Relaxed structures: Sc2SeS

In Sc2SeS, one Se atom in 8 was replaced by P, Cl or Br. All runs used one cell of 32 atoms, in which the atoms and the lattice relaxed.

Sc2SeS (P63/mmc), relaxed in r2SCAN+rVV10+SOC:
{"group": "P6_3/mmc", "cell": {"a": 3.708, "c": 12.581}, "sites": [["S", "2a", 0, 0, 0], ["Sc", "4f", "1/3", "2/3", 0.1103], ["Se", "2d", "1/3", "2/3", 0.75]]}

Sc2SeS (P63/mmc), relaxed in HSE06:
{"group": "P6_3/mmc", "cell": {"a": 3.7, "c": 12.599}, "sites": [["S", "2a", 0, 0, 0], ["Sc", "4f", "1/3", "2/3", 0.6096], ["Se", "2c", "1/3", "2/3", 0.25]]}

Sc2SeS (P63/mmc), relaxed in HSE03:
{"group": "P6_3/mmc", "cell": {"a": 3.703, "c": 12.606}, "sites": [["S", "2a", 0, 0, 0], ["Sc", "4f", "1/3", "2/3", 0.1097], ["Se", "2d", "1/3", "2/3", 0.75]]}

P substituting for Se in Sc2SeS (P63/mmc), 1 in 8, relaxed in r2SCAN:
{"group": "P-6m2", "cell": {"a": 7.433, "c": 12.597}, "sites": [["P", "1a", 0, 0, 0], ["S", "2h", "1/3", "2/3", 0.2453], ["S", "6n", 0.3334, 0.1667, 0.25], ["Sc", "2g", 0, 0, 0.3608], ["Sc", "2i", "2/3", "1/3", 0.1394], ["Sc", "6n", 0.0002, 0.5001, 0.3603], ["Sc", "6n", 0.1604, 0.3207, 0.1346], ["Se", "1f", "2/3", "1/3", 0.5], ["Se", "3j", 0.501, 0.0019, 0], ["Se", "3k", 0.167, 0.3341, 0.5]]}

P substituting for Se in Sc2SeS (P63/mmc), 1 in 8, relaxed in PBEsol:
{"group": "P-6m2", "cell": {"a": 7.326, "c": 12.504}, "sites": [["P", "1a", 0, 0, 0], ["S", "2h", "1/3", "2/3", 0.2452], ["S", "6n", 0.3332, 0.1666, 0.25], ["Sc", "2g", 0, 0, 0.3608], ["Sc", "2i", "2/3", "1/3", 0.1396], ["Sc", "6n", 0.0009, 0.5004, 0.3601], ["Sc", "6n", 0.1612, 0.3223, 0.1352], ["Se", "1f", "2/3", "1/3", 0.5], ["Se", "3j", 0.501, 0.002, 0], ["Se", "3k", 0.167, 0.3341, 0.5]]}

P substituting for Se in Sc2SeS (P63/mmc), 1 in 8, relaxed in r2SCAN+rVV10+SOC:
{"group": "P-6m2", "cell": {"a": 7.405, "c": 12.569}, "sites": [["P", "1a", 0, 0, 0], ["S", "2h", "1/3", "2/3", 0.2452], ["S", "6n", 0.3334, 0.1667, 0.25], ["Sc", "2g", 0, 0, 0.3609], ["Sc", "2i", "2/3", "1/3", 0.1393], ["Sc", "6n", 0.0004, 0.5002, 0.3604], ["Sc", "6n", 0.1606, 0.3212, 0.1347], ["Se", "1f", "2/3", "1/3", 0.5], ["Se", "3j", 0.5009, 0.0019, 0], ["Se", "3k", 0.167, 0.3341, 0.5]]}

P substituting for Se in Sc2SeS (P63/mmc), 1 in 8, relaxed in HSE06:
{"group": "P-6m2", "cell": {"a": 7.39, "c": 12.581}, "sites": [["P", "1a", 0, 0, 0], ["S", "2h", "1/3", "2/3", 0.2448], ["S", "6n", 0.3332, 0.1666, 0.2499], ["Sc", "2g", 0, 0, 0.3604], ["Sc", "2i", "2/3", "1/3", 0.1399], ["Sc", "6n", 0.1603, 0.3206, 0.135], ["Sc", "6n", 0.5, 0, 0.3598], ["Se", "1f", "2/3", "1/3", 0.5], ["Se", "3j", 0.5011, 0.0022, 0], ["Se", "3k", 0.1671, 0.3342, 0.5]]}

P substituting for Se in Sc2SeS (P63/mmc), 1 in 8, relaxed in HSE03:
{"group": "P-6m2", "cell": {"a": 7.396, "c": 12.589}, "sites": [["P", "1a", 0, 0, 0], ["S", "2h", "1/3", "2/3", 0.2448], ["S", "6n", 0.3333, 0.1666, 0.25], ["Sc", "2g", 0, 0, 0.3604], ["Sc", "2i", "2/3", "1/3", 0.1398], ["Sc", "6n", 0.0002, 0.5001, 0.3598], ["Sc", "6n", 0.1604, 0.3207, 0.135], ["Se", "1f", "2/3", "1/3", 0.5], ["Se", "3j", 0.5011, 0.0022, 0], ["Se", "3k", 0.1671, 0.3342, 0.5]]}

Cl substituting for Se in Sc2SeS (P63/mmc), 1 in 8, relaxed in r2SCAN:
{"group": "P-6m2", "cell": {"a": 7.44, "c": 12.607}, "sites": [["Cl", "1a", 0, 0, 0], ["S", "2h", "1/3", "2/3", 0.2546], ["S", "6n", 0.3321, 0.1661, 0.2486], ["Sc", "2g", 0, 0, 0.3596], ["Sc", "2i", "2/3", "1/3", 0.14], ["Sc", "6n", 0.0006, 0.5003, 0.3602], ["Sc", "6n", 0.173, 0.3461, 0.143], ["Se", "1f", "2/3", "1/3", 0.5], ["Se", "3j", 0.0013, 0.5007, 0], ["Se", "3k", 0.1661, 0.3322, 0.5]]}

Cl substituting for Se in Sc2SeS (P63/mmc), 1 in 8, relaxed in PBEsol:
{"group": "P-6m2", "cell": {"a": 7.329, "c": 12.514}, "sites": [["Cl", "1a", 0, 0, 0], ["S", "2h", "1/3", "2/3", 0.2534], ["S", "6n", 0.3327, 0.1664, 0.249], ["Sc", "2g", 0, 0, 0.3595], ["Sc", "2i", "2/3", "1/3", 0.1399], ["Sc", "6n", 0.1709, 0.3419, 0.1424], ["Sc", "6n", 0.5002, 0.0004, 0.3602], ["Se", "1f", "2/3", "1/3", 0.5], ["Se", "3j", 0.0013, 0.5006, 0], ["Se", "3k", 0.1663, 0.3326, 0.5]]}

Cl substituting for Se in Sc2SeS (P63/mmc), 1 in 8, relaxed in r2SCAN+rVV10+SOC:
{"group": "P-6m2", "cell": {"a": 7.409, "c": 12.576}, "sites": [["Cl", "1a", 0, 0, 0], ["S", "2h", "1/3", "2/3", 0.2541], ["S", "6n", 0.3323, 0.1661, 0.2487], ["Sc", "2g", 0, 0, 0.3597], ["Sc", "2i", "2/3", "1/3", 0.1399], ["Sc", "6n", 0.0003, 0.5001, 0.3603], ["Sc", "6n", 0.1723, 0.3445, 0.1426], ["Se", "1f", "2/3", "1/3", 0.5], ["Se", "3j", 0.0012, 0.5006, 0], ["Se", "3k", 0.1662, 0.3323, 0.5]]}

Cl substituting for Se in Sc2SeS (P63/mmc), 1 in 8, relaxed in HSE06:
{"group": "P-6m2", "cell": {"a": 7.4, "c": 12.596}, "sites": [["Cl", "1a", 0, 0, 0], ["S", "2h", "1/3", "2/3", 0.2558], ["S", "6n", 0.3318, 0.1659, 0.2484], ["Sc", "2g", 0, 0, 0.3592], ["Sc", "2i", "2/3", "1/3", 0.1407], ["Sc", "6n", 0.0014, 0.5007, 0.3597], ["Sc", "6n", 0.1744, 0.3488, 0.1438], ["Se", "1f", "2/3", "1/3", 0.5], ["Se", "3j", 0.0014, 0.5007, 0], ["Se", "3k", 0.1659, 0.3319, 0.5]]}

Cl substituting for Se in Sc2SeS (P63/mmc), 1 in 8, relaxed in HSE03:
{"group": "P-6m2", "cell": {"a": 7.405, "c": 12.603}, "sites": [["Cl", "1a", 0, 0, 0], ["S", "2h", "1/3", "2/3", 0.2555], ["S", "6n", 0.332, 0.166, 0.2485], ["Sc", "2g", 0, 0, 0.3592], ["Sc", "2i", "2/3", "1/3", 0.1406], ["Sc", "6n", 0.0008, 0.5004, 0.3598], ["Sc", "6n", 0.1737, 0.3475, 0.1436], ["Se", "1f", "2/3", "1/3", 0.5], ["Se", "3j", 0.0015, 0.5007, 0], ["Se", "3k", 0.166, 0.332, 0.5]]}

Br substituting for Se in Sc2SeS (P63/mmc), 1 in 8, relaxed in r2SCAN:
{"group": "P-6m2", "cell": {"a": 7.457, "c": 12.634}, "sites": [["Br", "1a", 0, 0, 0], ["S", "2h", "1/3", "2/3", 0.2573], ["S", "6n", 0.3322, 0.1661, 0.249], ["Sc", "2g", 0, 0, 0.36], ["Sc", "2i", "2/3", "1/3", 0.1401], ["Sc", "6n", 0.0004, 0.5002, 0.3607], ["Sc", "6n", 0.1753, 0.3506, 0.1446], ["Se", "1f", "2/3", "1/3", 0.5], ["Se", "3j", 0.0021, 0.5011, 0], ["Se", "3k", 0.1659, 0.3318, 0.5]]}

Br substituting for Se in Sc2SeS (P63/mmc), 1 in 8, relaxed in PBEsol:
{"group": "P-6m2", "cell": {"a": 7.345, "c": 12.542}, "sites": [["Br", "1a", 0, 0, 0], ["S", "2h", "1/3", "2/3", 0.2564], ["S", "6n", 0.3328, 0.1664, 0.2493], ["Sc", "2g", 0, 0, 0.3598], ["Sc", "2i", "2/3", "1/3", 0.14], ["Sc", "6n", 0.1733, 0.3466, 0.1443], ["Sc", "6n", 0.5005, 0.001, 0.3607], ["Se", "1f", "2/3", "1/3", 0.5], ["Se", "3j", 0.0022, 0.5011, 0], ["Se", "3k", 0.1661, 0.3321, 0.5]]}

Br substituting for Se in Sc2SeS (P63/mmc), 1 in 8, relaxed in r2SCAN+rVV10+SOC:
{"group": "P-6m2", "cell": {"a": 7.426, "c": 12.603}, "sites": [["Br", "1a", 0, 0, 0], ["S", "2h", "1/3", "2/3", 0.257], ["S", "6n", 0.3323, 0.1662, 0.2491], ["Sc", "2g", 0, 0, 0.3601], ["Sc", "2i", "2/3", "1/3", 0.14], ["Sc", "6n", 0.1747, 0.3493, 0.1443], ["Sc", "6n", 0.5, 0, 0.3608], ["Se", "1f", "2/3", "1/3", 0.5], ["Se", "3j", 0.002, 0.501, 0], ["Se", "3k", 0.166, 0.3319, 0.5]]}

Br substituting for Se in Sc2SeS (P63/mmc), 1 in 8, relaxed in HSE06:
{"group": "P-6m2", "cell": {"a": 7.416, "c": 12.622}, "sites": [["Br", "1a", 0, 0, 0], ["S", "2h", "1/3", "2/3", 0.2584], ["S", "6n", 0.3319, 0.1659, 0.2488], ["Sc", "2g", 0, 0, 0.3596], ["Sc", "2i", "2/3", "1/3", 0.1407], ["Sc", "6n", 0.0014, 0.5007, 0.3601], ["Sc", "6n", 0.1766, 0.3531, 0.1452], ["Se", "1f", "2/3", "1/3", 0.5], ["Se", "3j", 0.002, 0.501, 0], ["Se", "3k", 0.1657, 0.3315, 0.5]]}

Br substituting for Se in Sc2SeS (P63/mmc), 1 in 8, relaxed in HSE03:
{"group": "P-6m2", "cell": {"a": 7.421, "c": 12.63}, "sites": [["Br", "1a", 0, 0, 0], ["S", "2h", "1/3", "2/3", 0.258], ["S", "6n", 0.3321, 0.166, 0.2489], ["Sc", "2g", 0, 0, 0.3596], ["Sc", "2i", "2/3", "1/3", 0.1406], ["Sc", "6n", 0.0005, 0.5003, 0.3602], ["Sc", "6n", 0.1758, 0.3516, 0.1451], ["Se", "1f", "2/3", "1/3", 0.5], ["Se", "3j", 0.0022, 0.5011, 0], ["Se", "3k", 0.1658, 0.3316, 0.5]]}
